Relaxed crystal structures

Mg2ScSbO6 (R3), relaxed in LDA:
{"group": "R3", "cell": {"a": 5.158, "c": 13.874}, "sites": [["Sb", "3a", 0, 0, 0.162], ["Mg", "3a", 0, 0, 0.3696], ["Sc", "3a", 0, 0, 0.6553], ["Mg", "3a", 0, 0, 0.8654], ["O", "9b", 0.2933, -0.0039, 0.2573], ["O", "9b", 0.3497, 0.3148, 0.0941]]}
